Relaxed structures: Fm-3m Al(111) on Pm-3m YPd3(111)

13 cells of Al(111) on 3 of YPd3(111), with [3-41] along [1-21]; the film is strained by −1.4% and −1.4% in the plane and +1.3% along its normal. The learned potential PET-MAD placed the film on the substrate, for up to three pairs of terminations. DFT then relaxed up to 6 Å on each side of the interface, with the rest of the substrate held and the rest of the film rigid, and the same atoms of each slab alone.

The interface (Al78Pd45Y15), relaxed in r2SCAN+rVV10:
138
Lattice="0 10.0012 0 -8.6613 -5.0006 0 0 0 38.4" pbc="T T F"
Y -2.886 -1.659 7.48
Y -5.773 3.341 7.48
Y 0.001 3.341 7.48
Pd -7.221 -4.163 7.589
Pd -5.776 -1.663 7.589
Pd -7.223 0.841 7.589
Pd -4.334 0.837 7.589
Pd -1.449 0.841 7.589
Pd -2.888 3.338 7.589
Pd -4.336 5.841 7.589
Pd -1.446 5.838 7.589
Pd -0.001 8.339 7.589
Pd -7.231 -2.491 9.87
Pd -4.321 -2.489 9.869
Y -5.779 0.002 9.889
Pd -2.891 -0.01 9.87
Y -0.005 0.002 9.889
Pd -7.208 2.512 9.869
Pd -4.343 2.51 9.87
Pd -1.433 2.512 9.869
Pd -5.778 4.99 9.87
Y -2.892 5.003 9.889
Pd -0.003 4.99 9.87
Pd -1.456 7.51 9.87
Y -5.774 -3.334 12.226
Pd -7.218 -0.833 12.226
Pd -4.331 -0.833 12.226
Pd -1.444 -0.833 12.226
Pd -5.774 1.667 12.226
Y -2.887 1.667 12.226
Pd 0 1.667 12.226
Pd -7.218 4.167 12.226
Pd -4.331 4.167 12.226
Pd -1.444 4.167 12.226
Pd -2.887 6.667 12.226
Y 0 6.668 12.226
Pd -1.446 5.863 14.546
Pd -5.79 -1.681 14.599
Y -2.91 -1.677 14.611
Pd -7.202 0.842 14.561
Pd -4.314 0.823 14.617
Pd -1.493 0.851 14.599
Y -5.75 3.329 14.563
Pd -2.882 3.307 14.579
Y -0.015 3.344 14.555
Pd -7.197 5.844 14.585
Pd -4.371 5.839 14.573
Pd -0.013 8.3 14.578
Y -0.026 0.008 16.7
Y -2.9 5.025 16.706
Y -5.779 -0.018 16.844
Pd -7.184 2.53 16.946
Pd -0.011 5.188 16.885
Pd -7.324 -2.489 16.994
Pd -4.16 2.417 17.027
Pd -4.527 7.362 17.05
Pd -2.853 -0.1 17.163
Pd -1.455 2.563 17.21
Pd -5.851 4.963 17.204
Pd -1.411 7.481 17.251
Al -8.648 -0.902 19.006
Al -5.528 2.853 18.972
Al -8.123 1.889 19.111
Al -3.929 -1.644 19.158
Al -3.502 1.014 19.241
Al -6.498 -2.553 19.272
Al -0.653 1.569 19.346
Al -2.724 3.536 19.326
Al -4.597 5.565 19.298
Al -1.345 8.983 19.308
Al -7.309 4.746 19.366
Al -2.013 6.207 19.39
Al -6.09 0.148 19.711
Al -8.247 -2.17 21.543
Al -6.912 3.167 21.529
Al -2.924 -0.653 21.583
Al -2.274 2.028 21.596
Al -4.286 3.969 21.585
Al -1.591 4.702 21.628
Al -6.248 5.906 21.618
Al -3.571 6.679 21.628
Al -0.911 7.432 21.603
Al -5.575 -1.443 21.729
Al -0.261 0.116 21.668
Al -7.659 0.516 21.71
Al -4.904 1.313 21.716
Al -7.838 -3.708 23.954
Al -5.173 -2.939 23.954
Al -7.172 -1.015 23.954
Al -4.507 -0.246 23.954
Al -1.842 0.523 23.954
Al -6.506 1.677 23.954
Al -3.841 2.447 23.954
Al -1.176 3.216 23.954
Al -8.505 3.6 23.954
Al -5.84 4.37 23.954
Al -3.175 5.139 23.954
Al -0.51 5.909 23.954
Al -2.508 7.832 23.954
Al -6.728 -2.554 26.28
Al -4.063 -1.785 26.28
Al -6.062 0.139 26.28
Al -3.397 0.908 26.28
Al -0.732 1.677 26.28
Al -8.06 2.062 26.28
Al -5.395 2.831 26.28
Al -2.73 3.6 26.28
Al -0.065 4.37 26.28
Al -7.394 4.755 26.28
Al -4.729 5.524 26.28
Al -2.064 6.293 26.28
Al -1.398 8.986 26.28
Al -8.281 -2.172 28.598
Al -5.616 -1.403 28.598
Al -2.951 -0.634 28.598
Al -0.286 0.136 28.598
Al -7.614 0.52 28.598
Al -4.949 1.29 28.598
Al -2.284 2.059 28.598
Al -6.948 3.213 28.598
Al -4.283 3.982 28.598
Al -1.618 4.752 28.598
Al -6.282 5.905 28.598
Al -3.617 6.675 28.598
Al -0.952 7.444 28.598
Al -7.832 -3.707 30.935
Al -5.167 -2.938 30.935
Al -7.166 -1.014 30.935
Al -4.501 -0.245 30.935
Al -1.836 0.524 30.935
Al -6.5 1.678 30.935
Al -3.835 2.448 30.935
Al -1.17 3.217 30.935
Al -8.498 3.602 30.935
Al -5.833 4.371 30.935
Al -3.168 5.14 30.935
Al -0.503 5.91 30.935
Al -2.502 7.833 30.935

The strained slab of Fm-3m Al(111) alone (Al78), relaxed in r2SCAN+rVV10:
78
Lattice="0 10.0012 0 -8.6613 -5.0006 0 0 0 25.6" pbc="T T F"
Al -6.704 -2.583 6.995
Al -4.039 -1.814 6.995
Al -6.038 0.11 6.995
Al -3.373 0.879 6.995
Al -0.708 1.648 6.995
Al -8.037 2.033 6.995
Al -5.372 2.802 6.995
Al -2.707 3.572 6.995
Al -0.041 4.341 6.995
Al -7.37 4.726 6.995
Al -4.705 5.495 6.995
Al -2.04 6.264 6.995
Al -1.374 8.957 6.995
Al -8.274 -2.186 9.342
Al -5.609 -1.416 9.342
Al -2.944 -0.647 9.342
Al -0.279 0.122 9.342
Al -7.608 0.507 9.342
Al -4.943 1.276 9.342
Al -2.278 2.046 9.342
Al -6.941 3.2 9.342
Al -4.276 3.969 9.342
Al -1.611 4.738 9.342
Al -6.275 5.892 9.342
Al -3.61 6.662 9.342
Al -0.945 7.431 9.342
Al -7.834 -3.713 11.638
Al -5.169 -2.944 11.638
Al -7.168 -1.02 11.638
Al -4.503 -0.251 11.638
Al -1.838 0.518 11.638
Al -6.501 1.672 11.638
Al -3.836 2.442 11.638
Al -1.171 3.211 11.638
Al -8.5 3.595 11.638
Al -5.835 4.365 11.638
Al -3.17 5.134 11.638
Al -0.505 5.903 11.638
Al -2.504 7.827 11.638
Al -6.723 -2.559 13.964
Al -4.058 -1.79 13.964
Al -6.057 0.134 13.964
Al -3.392 0.903 13.964
Al -0.727 1.672 13.964
Al -8.056 2.057 13.964
Al -5.391 2.826 13.964
Al -2.726 3.595 13.964
Al -0.061 4.365 13.964
Al -7.39 4.75 13.964
Al -4.725 5.519 13.964
Al -2.06 6.288 13.964
Al -1.393 8.981 13.964
Al -8.276 -2.177 16.282
Al -5.611 -1.408 16.282
Al -2.946 -0.639 16.282
Al -0.281 0.131 16.282
Al -7.61 0.515 16.282
Al -4.945 1.285 16.282
Al -2.28 2.054 16.282
Al -6.944 3.208 16.282
Al -4.279 3.977 16.282
Al -1.614 4.747 16.282
Al -6.277 5.9 16.282
Al -3.612 6.67 16.282
Al -0.947 7.439 16.282
Al -7.828 -3.712 18.619
Al -5.163 -2.943 18.619
Al -7.161 -1.019 18.619
Al -4.496 -0.25 18.619
Al -1.831 0.519 18.619
Al -6.495 1.673 18.619
Al -3.83 2.443 18.619
Al -1.165 3.212 18.619
Al -8.494 3.596 18.619
Al -5.829 4.366 18.619
Al -3.164 5.135 18.619
Al -0.499 5.904 18.619
Al -2.498 7.828 18.619
